Relaxed structures from a DFT study of an N vacancy near the interface of Al2O3 on Al0.25Ga0.75N(0001)

They can include metastable forms and reference structures, such as a clean host or a free molecule. Learned potentials proposed many of the starting structures, and made any amorphous part.

A periodic cell (Al71Ga56H4N74O79, charge +3), relaxed in r2SCAN:
284
Lattice="11.4785 0 0 -0.4415 11.47 0 -0.3357 -0.4538 23.5157" pbc="T T T"
N 3.493 0.898 0.011
N 8.718 2.402 0.145
N 5.577 3.178 0.055
N 2.531 3.998 0.113
N 10.942 4.8 0.097
N 7.835 5.494 0.068
N 0.8 10.091 0.103
N 0.353 1.7 0.179
N 4.711 6.288 0.196
N 6.921 8.59 0.186
N 3.953 9.325 0.241
N 6.529 0.165 0.312
N 1.742 7.067 0.262
N 10.027 7.836 0.321
N 9.098 10.924 0.321
Al 5.177 1.466 0.708
Ga 2.184 2.187 0.693
Ga 10.461 3.021 0.718
Ga 7.342 3.72 0.662
Ga 4.323 4.465 0.744
Ga 2.605 10.632 0.679
Ga 10.921 11.372 0.722
Ga 1.214 5.237 0.773
Ga 9.559 5.988 0.781
Ga 6.534 6.759 0.76
Al 3.494 7.568 0.819
Ga 0.342 8.302 0.766
Al 5.671 9.836 0.836
Al 8.27 0.73 0.858
Ga 8.658 9.091 0.875
N 5.164 1.392 2.671
N 2.145 2.166 2.693
N 10.509 2.972 2.694
N 7.396 3.725 2.681
N 4.308 4.492 2.721
N 1.234 5.303 2.746
N 6.516 6.798 2.73
N 3.393 7.561 2.723
N 5.658 9.892 2.739
N 2.572 10.671 2.72
N 10.93 11.388 2.742
N 8.234 0.685 2.752
N 9.606 6.012 2.754
N 0.385 8.29 2.787
N 8.723 9.093 2.809
Ga 0.806 10.11 2.928
Al 6.493 0.186 3.314
Al 3.443 0.95 3.309
Ga 0.364 1.724 3.316
Ga 8.727 2.482 3.331
Ga 5.636 3.201 3.289
Ga 2.548 3.978 3.316
Ga 10.945 4.751 3.349
Ga 7.821 5.498 3.329
Ga 4.752 6.277 3.333
Al 1.693 7.03 3.343
Ga 10.043 7.796 3.339
Ga 3.885 9.345 3.314
Ga 6.947 8.57 3.378
Ga 9.136 10.891 3.352
N 6.502 0.174 5.229
N 3.401 0.909 5.242
N 0.313 1.742 5.298
N 8.783 2.476 5.306
N 5.646 3.232 5.26
N 2.549 3.958 5.282
N 10.928 4.723 5.326
N 7.796 5.541 5.295
N 4.787 6.319 5.301
N 1.679 7.021 5.257
N 10.02 7.832 5.309
N 7.006 8.552 5.341
N 3.852 9.369 5.28
N 9.154 10.834 5.325
Ga 8.228 0.71 5.928
Ga 5.216 1.485 5.903
Al 10.48 3.009 5.949
Ga 7.409 3.739 5.917
Ga 4.321 4.513 5.89
Ga 9.557 5.981 5.922
Al 6.523 6.8 5.907
Ga 3.445 7.567 5.936
Al 8.729 9.078 5.944
Ga 5.696 9.848 5.916
Ga 2.102 2.199 5.97
Ga 1.236 5.19 5.957
Ga 11.094 0.189 6.087
Ga 0.25 7.935 6.052
Al 2.958 10.749 6.054
N 5.154 1.441 7.843
N 4.269 4.493 7.825
N 6.534 6.806 7.79
N 8.752 9.096 7.826
N 2.567 10.605 7.826
N -0.064 -0.048 7.921
N 8.284 0.701 7.877
N 2.055 2.229 7.927
N 10.5 2.901 7.851
N 7.44 3.696 7.864
N 1.251 5.227 7.919
N 9.617 6.014 7.856
N 3.433 7.619 7.87
N 0.346 8.307 7.882
N 5.578 9.875 7.852
Ga 4.769 6.288 8.431
Ga 6.495 0.191 8.525
Al 8.745 2.449 8.48
Ga 5.63 3.241 8.456
Al 2.58 3.976 8.501
Ga 10.904 4.723 8.53
Ga 7.833 5.519 8.487
Ga 6.955 8.606 8.462
Al 3.873 9.35 8.511
Ga 0.805 10.09 8.545
Ga 9.155 10.865 8.549
Ga 3.398 0.957 8.56
Al 0.337 1.717 8.588
Ga 1.708 7.033 8.551
Ga 10.02 7.785 8.553
N 4.768 6.278 10.339
N 8.778 2.46 10.353
N 5.604 3.268 10.377
N 2.654 3.979 10.396
N 7.814 5.535 10.422
N 6.936 8.699 10.381
N 3.854 9.412 10.378
N 6.457 0.205 10.467
N 3.365 0.891 10.493
N 0.304 1.681 10.505
N 10.877 4.695 10.483
N 1.693 7.031 10.49
N 10.061 7.76 10.468
N 0.847 10.045 10.482
N 9.213 10.881 10.463
Ga 7.406 3.713 10.936
Ga 1.236 5.197 10.917
Al 4.387 4.561 11.007
Ga 6.502 6.859 10.986
Ga 3.5 7.593 11.006
Ga 8.738 9.105 11.04
Al 5.597 9.909 11.018
Ga 8.273 0.687 11.094
Ga 5.127 1.517 11.061
Ga 2.084 2.236 11.107
Al 10.454 2.93 11.074
Al 2.551 10.596 11.13
Ga -0.062 -0.185 11.213
Ga 9.538 6.004 11.206
Ga 0.338 8.256 11.176
H 8.303 0.651 12.622
O 1.175 4.998 12.731
O 6.605 7.352 12.736
O 5.331 9.914 12.744
O 7.339 3.354 12.754
O 4.76 4.771 12.752
O 3.878 7.475 12.792
O 9.073 8.95 12.84
O 4.725 2.032 12.854
O 10.403 2.982 12.883
O 2.584 10.774 12.908
O 1.865 2.433 13
O 9.006 6.099 13.016
O 0.241 7.869 13.049
O -0.237 10.714 12.987
Al 5.694 3.39 13.644
Al 8.159 7.638 13.588
Al 0.501 3.586 13.7
Al 5.326 8.298 13.722
Al 8.755 2.85 13.775
Al 4 6.027 13.823
Al 0.85 6.376 13.808
Al 4.157 10.746 13.854
Al 3.311 2.176 14.008
Al 10.577 9.179 13.984
Al 1.142 11.151 14.201
O 8.694 1.272 14.623
O -0.352 5.329 14.596
O 2.417 6.169 14.668
O 5.554 0.409 14.823
O 4.148 3.555 14.84
Al 9.347 5.695 14.813
O 6.97 8.564 14.769
O 5.112 6.777 14.93
O 4.24 9.309 14.875
O 3.109 0.674 14.987
O 9.622 7.595 14.989
O 0.443 0.796 15.07
O 6.702 2.915 15.087
O 9.04 3.948 15.073
O 0.745 9.635 15.12
O 9.476 10.191 15.13
Al 10.168 0.444 15.276
Al 7.054 1.086 15.45
O 0.88 3.352 15.421
O 7.538 5.858 15.518
Al 8.001 9.553 15.864
Al 6.519 7.233 16.028
Al 7.504 4.144 16.189
Al -0.103 4.744 16.348
Al 4.524 0.759 16.363
Al 2.362 6.361 16.436
O 7.272 11.022 16.431
Al 0.556 1.931 16.564
Al 4.347 3.874 16.587
Al 4.036 9.036 16.565
O 10.313 1.288 16.794
O 9.755 5.69 16.825
O 2.524 8.107 16.752
Al 0.996 9.111 16.778
O 0.737 6.165 16.87
Al 9.658 7.473 16.914
O 6.151 1.356 17.048
O 7.997 8.17 16.992
O 3.809 2.273 17.116
O 5.928 4.441 17.218
O 5.314 7.953 17.233
O 3.263 5.117 17.308
O 10.812 8.782 17.303
O 3.953 10.667 17.308
O -0.204 3.42 17.567
O 8.484 3.709 17.68
Al 7.156 0.308 17.95
O 1.523 1.338 18.008
Al 9.605 2.39 17.963
O 1.572 9.811 18.37
Al 9.077 5.251 18.563
O 8.483 1.115 18.672
Al 3.244 2.231 18.788
O 9.73 7.112 18.875
Al 5.065 7.58 18.948
Al 5.885 4.548 19.033
Al 10.279 9.219 18.966
Al 1.519 -0.081 19.102
O 5.899 10.711 19.098
O 2.104 3.592 19.236
Al 2.918 5.226 19.243
O 8.688 10.02 19.245
Al 4.086 10.575 19.213
O -0.631 10.929 19.182
Al 0.278 3.354 19.343
O 4.645 5.919 19.325
O 3.744 8.732 19.299
O 1.678 6.568 19.36
O 3.394 0.531 19.487
O 10.554 2.063 19.493
O 4.785 3.189 19.515
O 10.633 4.835 19.538
Al 1.943 8.369 19.523
Al 9.848 0.396 19.568
O 7.516 5.129 19.574
Al -0.18 6.579 19.697
Al 7.101 9.601 19.716
O 6.496 8.005 19.809
O 0.112 8.444 19.963
O 1.575 -0.342 21.036
O 6.695 1.967 21.229
O 0.536 3.504 21.233
O 3.024 5.05 21.181
O 3.987 10.537 21.202
O 9.296 0.529 21.302
O 3.411 2.208 21.441
Al 5.216 2.846 21.371
O 5.785 4.66 21.43
O 2.036 8.585 21.361
Al 3.187 0.385 21.514
O 8.914 3.763 21.472
Al 7.576 5.039 21.487
O 10.829 6.3 21.472
O 7.215 9.672 21.498
O 8.011 6.833 21.609
O 4.824 7.551 21.606
Al 0.462 9.515 21.6
Al 8.321 2.033 21.748
Al 2.234 3.553 21.728
Al 10.579 4.466 21.663
Al 6.618 7.984 21.736
O 10.024 9.199 21.655
Al 4.465 5.805 21.828
Al 3.674 8.916 21.866
Al 9.617 7.455 21.994
Al 8.728 10.391 22.001
H 0.015 1.244 22.67
H 6.218 -0.303 22.8
H 1.385 6.624 22.754

A periodic cell (Al71Ga56H4N74O79, charge +3), relaxed in HSE06:
284
Lattice="11.4785 0 0 -0.4415 11.47 0 -0.3357 -0.4538 23.5157" pbc="T T T"
N 3.492 0.898 0.011
N 5.575 3.18 0.061
N 2.53 3.997 0.11
N 10.943 4.799 0.101
N 7.833 5.494 0.073
N 0.8 10.092 0.114
N 0.353 1.7 0.185
N 8.719 2.402 0.151
N 4.709 6.289 0.199
N 6.92 8.59 0.188
N 3.952 9.325 0.24
N 6.528 0.164 0.319
N 1.741 7.067 0.267
N 10.026 7.837 0.321
N 9.098 10.925 0.319
Al 5.175 1.468 0.709
Ga 2.185 2.187 0.693
Ga 10.462 3.021 0.723
Ga 7.34 3.719 0.663
Ga 4.319 4.466 0.744
Ga 2.608 10.635 0.679
Ga 10.917 11.376 0.725
Ga 1.216 5.237 0.773
Ga 9.558 5.988 0.779
Ga 6.532 6.76 0.759
Al 3.493 7.569 0.821
Ga 0.341 8.299 0.768
Al 5.669 9.835 0.838
Al 8.269 0.729 0.86
Ga 8.657 9.093 0.873
N 5.163 1.394 2.672
N 2.145 2.166 2.694
N 10.509 2.973 2.698
N 7.395 3.725 2.682
N 4.307 4.494 2.721
N 1.234 5.302 2.747
N 6.515 6.799 2.73
N 3.393 7.564 2.725
N 5.657 9.89 2.74
N 2.571 10.672 2.719
N 10.931 11.388 2.743
N 8.235 0.685 2.754
N 9.605 6.014 2.753
N 0.385 8.293 2.788
N 8.724 9.094 2.808
Ga 0.806 10.111 2.907
Al 6.492 0.186 3.309
Al 3.443 0.95 3.308
Ga 0.363 1.723 3.317
Ga 8.726 2.483 3.329
Ga 5.635 3.203 3.286
Ga 2.549 3.978 3.317
Ga 10.944 4.753 3.348
Ga 7.82 5.499 3.327
Ga 4.752 6.278 3.332
Al 1.693 7.03 3.341
Ga 10.043 7.797 3.338
Ga 3.883 9.349 3.313
Ga 6.948 8.57 3.375
Ga 9.137 10.889 3.353
N 6.499 0.175 5.227
N 3.401 0.909 5.243
N 0.311 1.744 5.298
N 8.781 2.477 5.305
N 5.645 3.234 5.258
N 2.55 3.956 5.282
N 10.928 4.729 5.325
N 7.794 5.542 5.293
N 4.785 6.32 5.3
N 1.679 7.021 5.257
N 10.021 7.834 5.309
N 7.007 8.553 5.339
N 3.853 9.371 5.28
N 9.155 10.836 5.326
Ga 8.224 0.71 5.923
Ga 5.216 1.488 5.896
Al 10.479 3.014 5.943
Ga 7.407 3.74 5.913
Ga 4.321 4.514 5.887
Ga 9.553 5.983 5.919
Al 6.522 6.8 5.904
Ga 3.444 7.569 5.934
Al 8.73 9.079 5.943
Ga 5.698 9.848 5.91
Ga 2.1 2.199 5.969
Ga 1.238 5.188 5.953
Ga 11.08 0.205 6.094
Ga 0.246 7.921 6.055
Al 2.975 10.754 6.059
N 5.152 1.441 7.838
N 10.5 2.903 7.845
N 4.268 4.494 7.823
N 6.533 6.807 7.788
N 8.751 9.098 7.825
N 5.577 9.877 7.846
N 2.566 10.607 7.823
N -0.064 -0.045 7.92
N 8.282 0.702 7.872
N 2.054 2.23 7.924
N 7.436 3.699 7.859
N 1.25 5.229 7.916
N 9.618 6.016 7.852
N 3.432 7.62 7.868
N 0.346 8.309 7.878
Ga 4.768 6.289 8.428
Ga 6.493 0.193 8.52
Al 8.744 2.452 8.47
Ga 5.627 3.241 8.451
Al 2.578 3.978 8.498
Ga 10.903 4.723 8.525
Ga 7.833 5.52 8.482
Ga 1.707 7.035 8.549
Ga 10.021 7.787 8.549
Ga 6.953 8.608 8.456
Al 3.873 9.352 8.506
Ga 0.806 10.091 8.542
Ga 9.155 10.869 8.547
Ga 3.397 0.958 8.557
Al 0.335 1.72 8.588
N 8.777 2.467 10.341
N 4.769 6.279 10.336
N 5.602 3.269 10.372
N 2.651 3.981 10.393
N 7.812 5.538 10.417
N 6.936 8.702 10.374
N 3.853 9.413 10.372
N 6.457 0.208 10.462
N 3.364 0.894 10.488
N 0.303 1.683 10.504
N 10.875 4.7 10.476
N 1.694 7.031 10.486
N 10.06 7.762 10.464
N 0.847 10.044 10.477
N 9.213 10.882 10.46
Ga 7.404 3.716 10.931
Ga 1.234 5.198 10.915
Al 4.386 4.561 11.004
Ga 6.503 6.864 10.982
Ga 3.501 7.594 10.999
Ga 8.738 9.106 11.036
Al 5.595 9.911 11.012
Ga 8.275 0.695 11.079
Ga 5.126 1.518 11.054
Ga 2.083 2.239 11.105
Al 10.451 2.935 11.067
Al 2.551 10.599 11.125
Ga -0.061 -0.184 11.209
Ga 9.535 6.007 11.201
Ga 0.338 8.255 11.174
H 8.314 0.688 12.613
O 7.333 3.354 12.746
O 1.162 4.996 12.728
O 6.611 7.365 12.729
O 5.324 9.919 12.738
O 4.727 2.028 12.845
O 4.751 4.766 12.754
O 3.888 7.48 12.782
O 9.079 8.95 12.835
O 10.397 2.984 12.875
O 2.583 10.777 12.902
O 1.871 2.437 12.999
O 9.005 6.108 13.012
O 0.245 7.866 13.046
O -0.231 10.714 12.983
Al 5.692 3.381 13.642
Al 8.165 7.643 13.585
Al 0.494 3.584 13.694
Al 5.331 8.306 13.715
Al 8.744 2.85 13.773
Al 4.009 6.04 13.813
Al 0.849 6.372 13.807
Al 4.152 10.748 13.853
Al 3.318 2.163 14.001
Al 10.582 9.181 13.978
Al 1.14 11.144 14.201
O 8.7 1.27 14.619
O -0.356 5.333 14.592
O 2.425 6.167 14.656
O 5.555 0.409 14.818
O 4.16 3.529 14.845
Al 9.343 5.7 14.809
O 6.977 8.567 14.763
O 5.119 6.788 14.919
O 4.245 9.312 14.871
O 3.117 0.662 14.978
O 9.615 7.597 14.988
O 0.449 0.789 15.077
O 6.716 2.912 15.078
O 9.035 3.954 15.064
O 0.742 9.629 15.119
O 9.484 10.193 15.123
Al 10.173 0.445 15.275
Al 7.059 1.082 15.442
O 0.857 3.348 15.415
O 7.537 5.86 15.528
Al 8.013 9.55 15.852
Al 6.523 7.241 16.02
Al 7.509 4.144 16.186
Al -0.108 4.742 16.341
Al 4.533 0.751 16.359
Al 2.368 6.351 16.427
O 7.282 11.019 16.419
Al 0.553 1.932 16.566
Al 4.353 3.858 16.59
Al 4.038 9.031 16.559
O 2.526 8.101 16.741
O 10.316 1.293 16.789
O 9.757 5.688 16.822
Al 0.994 9.096 16.773
O 0.744 6.158 16.852
Al 9.653 7.468 16.914
O 6.159 1.343 17.038
O 7.998 8.176 16.986
O 3.815 2.259 17.122
O 5.931 4.424 17.219
O 5.314 7.949 17.23
O 3.266 5.107 17.302
O 10.811 8.774 17.304
O 3.956 10.66 17.306
O -0.199 3.421 17.569
O 8.491 3.709 17.676
Al 7.164 0.296 17.938
O 1.521 1.341 18.015
Al 9.609 2.389 17.961
O 1.565 9.801 18.365
Al 9.08 5.244 18.563
O 8.489 1.105 18.661
Al 3.24 2.227 18.79
O 9.73 7.101 18.869
Al 5.063 7.581 18.946
Al 5.885 4.546 19.032
Al 10.286 9.223 18.964
Al 1.522 -0.087 19.099
O 5.903 10.706 19.09
O 2.105 3.59 19.243
Al 2.92 5.223 19.241
Al 4.087 10.57 19.208
O -0.63 10.931 19.183
Al 0.277 3.353 19.343
O 4.645 5.919 19.318
O 3.74 8.73 19.297
O 8.695 10.015 19.26
O 1.673 6.566 19.357
O 3.391 0.523 19.484
O 10.55 2.065 19.491
O 4.783 3.193 19.518
O 10.633 4.832 19.54
Al 1.938 8.367 19.524
Al 9.848 0.397 19.569
O 7.517 5.12 19.576
Al -0.185 6.575 19.697
Al 7.103 9.601 19.72
O 6.487 8.011 19.813
O 0.107 8.44 19.967
O 1.578 -0.349 21.034
O 6.696 1.982 21.238
O 0.537 3.507 21.232
O 3.028 5.049 21.179
O 3.985 10.534 21.198
O 9.29 0.531 21.301
O 3.412 2.203 21.438
Al 5.214 2.852 21.372
O 5.783 4.664 21.433
O 2.033 8.583 21.36
Al 3.187 0.38 21.511
O 8.915 3.764 21.481
Al 7.574 5.037 21.489
O 10.82 6.298 21.47
O 7.218 9.668 21.501
O 8.006 6.833 21.611
O 4.821 7.55 21.609
Al 0.463 9.514 21.603
Al 2.236 3.552 21.72
Al 10.579 4.466 21.665
Al 6.615 7.984 21.738
O 10.028 9.199 21.665
Al 8.319 2.036 21.756
Al 4.464 5.805 21.831
Al 3.672 8.914 21.863
Al 9.613 7.455 21.995
Al 8.729 10.391 21.998
H 0.013 1.248 22.68
H 6.217 -0.306 22.809
H 1.389 6.625 22.761

A periodic cell (Al71Ga56H4N74O79, charge +2, net moment 1 μB), relaxed in HSE06:
284
Lattice="11.4785 0 0 -0.4415 11.47 0 -0.3357 -0.4538 23.5157" pbc="T T T"
N 3.487 0.891 0.019
N 5.573 3.179 0.057
N 2.527 3.999 0.115
N 10.944 4.796 0.106
N 7.835 5.495 0.074
N 0.798 10.092 0.084
N 0.352 1.69 0.199
N 8.719 2.401 0.154
N 4.707 6.29 0.203
N 6.916 8.593 0.19
N 6.529 0.165 0.32
N 1.733 7.077 0.281
N 10.032 7.841 0.329
N 3.943 9.329 0.251
N 9.106 10.924 0.327
Al 5.172 1.463 0.717
Ga 2.182 2.185 0.705
Ga 10.465 3.015 0.733
Ga 7.341 3.719 0.672
Ga 2.578 10.628 0.714
Ga 4.317 4.465 0.753
Ga 1.215 5.245 0.784
Ga 9.561 5.992 0.789
Ga 6.532 6.762 0.767
Al 3.488 7.571 0.832
Ga 0.345 8.332 0.806
Al 5.663 9.837 0.847
Ga 10.938 11.354 0.762
Al 8.273 0.725 0.869
Ga 8.657 9.093 0.882
N 5.162 1.392 2.675
N 2.145 2.169 2.698
N 10.509 2.971 2.701
N 7.393 3.725 2.686
N 4.307 4.492 2.724
N 6.515 6.798 2.733
N 3.392 7.562 2.731
N 5.654 9.891 2.745
N 2.554 10.669 2.733
N 8.234 0.684 2.757
N 1.232 5.304 2.752
N 9.605 6.012 2.758
N 0.383 8.302 2.799
N 8.718 9.092 2.811
N 10.935 11.379 2.755
Ga 0.8 10.113 3.159
Al 6.493 0.185 3.322
Al 3.44 0.947 3.319
Ga 0.362 1.718 3.329
Ga 8.726 2.48 3.339
Ga 5.633 3.199 3.3
Ga 2.546 3.98 3.327
Ga 7.821 5.5 3.339
Ga 4.75 6.279 3.339
Ga 3.877 9.352 3.325
Ga 10.943 4.749 3.361
Al 1.687 7.034 3.353
Ga 10.043 7.798 3.353
Ga 6.944 8.572 3.387
Ga 9.138 10.888 3.366
N 6.511 0.176 5.233
N 3.399 0.906 5.247
N 0.314 1.728 5.301
N 8.781 2.476 5.307
N 5.642 3.222 5.267
N 2.543 3.97 5.288
N 10.926 4.713 5.331
N 7.802 5.543 5.3
N 4.787 6.318 5.303
N 1.67 7.033 5.263
N 10.023 7.835 5.316
N 6.993 8.558 5.346
N 3.841 9.377 5.286
N 9.163 10.834 5.331
Ga 8.254 0.7 5.926
Ga 5.201 1.459 5.901
Al 10.487 2.983 5.947
Ga 7.409 3.737 5.914
Ga 4.32 4.51 5.889
Ga 9.577 5.996 5.921
Al 6.525 6.802 5.906
Ga 3.439 7.572 5.926
Al 8.726 9.08 5.937
Ga 5.667 9.862 5.914
Ga 11.229 0.062 6.022
Ga 2.098 2.203 5.959
Ga 1.225 5.218 5.954
Ga 0.288 8.112 5.993
Al 2.779 10.7 5.99
N 5.156 1.444 7.844
N 4.269 4.495 7.825
N 6.534 6.807 7.791
N 8.752 9.098 7.822
N 2.563 10.608 7.817
N -0.057 -0.051 7.912
N 8.284 0.703 7.876
N 2.056 2.23 7.921
N 10.5 2.904 7.85
N 7.438 3.7 7.862
N 1.25 5.229 7.919
N 9.618 6.014 7.856
N 3.433 7.622 7.865
N 0.348 8.317 7.874
N 5.582 9.877 7.852
Ga 5.628 3.24 8.447
Ga 4.765 6.293 8.423
Ga 6.956 8.612 8.448
Ga 6.497 0.193 8.513
Ga 3.398 0.946 8.535
Al 8.747 2.451 8.466
Al 2.576 3.976 8.49
Ga 10.905 4.721 8.518
Ga 7.837 5.521 8.476
Ga 1.697 7.042 8.529
Ga 10.035 7.789 8.528
Al 3.868 9.363 8.487
Ga 0.808 10.093 8.543
Ga 9.171 10.876 8.524
Al 0.334 1.708 8.566
N 8.778 2.469 10.341
N 4.77 6.279 10.334
N 5.604 3.271 10.372
N 2.652 3.982 10.39
N 7.812 5.538 10.415
N 6.939 8.702 10.372
N 3.854 9.415 10.364
N 9.218 10.883 10.449
N 6.46 0.208 10.461
N 3.366 0.893 10.48
N 0.304 1.681 10.495
N 10.876 4.699 10.475
N 1.694 7.032 10.479
N 10.064 7.762 10.454
N 0.851 10.044 10.486
Ga 7.405 3.716 10.925
Ga 1.235 5.2 10.904
Ga 5.126 1.517 11.042
Al 4.386 4.562 10.997
Ga 6.505 6.866 10.972
Ga 3.5 7.597 10.986
Ga 8.745 9.107 11.019
Al 5.596 9.911 11
Ga 8.28 0.692 11.068
Ga 2.084 2.236 11.088
Al 10.455 2.934 11.056
Al 2.554 10.601 11.118
Ga -0.058 -0.184 11.199
Ga 9.537 6.009 11.188
Ga 0.34 8.255 11.162
H 8.322 0.692 12.604
O 7.335 3.357 12.747
O 1.163 4.995 12.723
O 6.612 7.36 12.725
O 5.328 9.915 12.731
O 4.731 2.026 12.843
O 4.747 4.765 12.752
O 3.887 7.481 12.775
O 9.081 8.954 12.826
O 10.402 2.982 12.87
O 2.589 10.781 12.902
O 1.873 2.434 12.992
O 9.008 6.11 13.007
O 0.244 7.869 13.044
O -0.232 10.72 12.984
Al 5.692 3.381 13.636
Al 8.167 7.646 13.572
Al 0.501 3.578 13.683
Al 5.332 8.302 13.705
Al 8.751 2.85 13.763
Al 4.006 6.041 13.804
Al 0.846 6.372 13.798
Al 4.16 10.743 13.843
Al 3.321 2.162 13.992
Al 10.584 9.186 13.965
Al 1.142 11.147 14.197
O 8.699 1.274 14.619
O -0.357 5.339 14.591
O 2.423 6.168 14.651
O 5.554 0.406 14.815
O 4.159 3.526 14.844
Al 9.341 5.702 14.802
O 6.978 8.565 14.757
O 5.117 6.786 14.914
O 4.25 9.31 14.868
O 3.113 0.671 14.982
O 9.611 7.598 14.986
O 0.449 0.792 15.074
O 6.709 2.911 15.079
O 9.033 3.955 15.057
O 0.745 9.635 15.119
O 9.485 10.194 15.118
Al 10.173 0.446 15.269
Al 7.057 1.082 15.438
O 0.852 3.348 15.408
O 7.534 5.857 15.529
Al 8.015 9.547 15.846
Al 6.522 7.241 16.012
Al 7.508 4.142 16.183
Al -0.11 4.741 16.335
Al 4.529 0.751 16.355
Al 2.367 6.349 16.422
O 7.282 11.015 16.412
Al 0.554 1.931 16.562
Al 4.354 3.857 16.588
Al 4.037 9.03 16.556
O 2.524 8.1 16.735
O 10.316 1.292 16.785
O 9.756 5.688 16.819
Al 0.994 9.099 16.771
O 0.745 6.153 16.853
Al 9.652 7.468 16.91
O 6.159 1.338 17.035
O 7.997 8.174 16.981
O 3.818 2.26 17.127
O 5.932 4.42 17.224
O 5.315 7.947 17.226
O 3.269 5.108 17.296
O 10.81 8.774 17.303
O 3.956 10.66 17.302
O -0.2 3.419 17.563
O 8.492 3.707 17.672
Al 7.166 0.29 17.933
O 1.518 1.337 18.01
Al 9.611 2.388 17.957
O 1.564 9.802 18.363
Al 9.081 5.244 18.561
O 8.489 1.104 18.655
Al 3.247 2.228 18.797
O 9.728 7.103 18.865
Al 5.064 7.583 18.944
Al 5.885 4.546 19.039
Al 10.284 9.219 18.967
Al 1.521 -0.087 19.1
O 5.903 10.706 19.089
O 2.105 3.59 19.234
Al 2.922 5.222 19.242
O 8.69 10.015 19.244
Al 4.085 10.569 19.209
O -0.632 10.929 19.182
Al 0.277 3.357 19.341
O 4.645 5.92 19.312
O 3.739 8.731 19.282
O 1.675 6.565 19.356
O 3.393 0.523 19.48
O 10.551 2.064 19.487
O 4.782 3.194 19.524
O 10.635 4.835 19.528
Al 1.939 8.366 19.524
Al 9.846 0.395 19.568
O 7.52 5.119 19.576
Al -0.187 6.575 19.697
Al 7.104 9.604 19.726
O 6.485 8.014 19.816
O 0.109 8.436 19.963
O 1.578 -0.349 21.027
O 6.699 1.99 21.235
O 0.538 3.514 21.228
O 3.032 5.045 21.178
O 3.982 10.531 21.197
O 9.287 0.529 21.298
O 3.406 2.201 21.438
Al 5.214 2.854 21.389
O 5.783 4.67 21.432
O 2.036 8.583 21.354
Al 3.182 0.376 21.525
O 8.918 3.764 21.481
Al 7.576 5.04 21.498
O 10.814 6.294 21.467
O 7.222 9.671 21.503
O 8.007 6.837 21.613
O 4.817 7.554 21.61
Al 0.464 9.514 21.611
Al 2.235 3.553 21.732
Al 10.58 4.465 21.68
Al 6.614 7.988 21.746
O 10.021 9.196 21.65
Al 8.32 2.036 21.763
Al 4.462 5.808 21.84
Al 3.666 8.918 21.882
Al 9.616 7.456 22.006
Al 8.734 10.392 22.011
H 0.01 1.224 22.694
H 6.22 -0.307 22.811
H 1.373 6.644 22.776
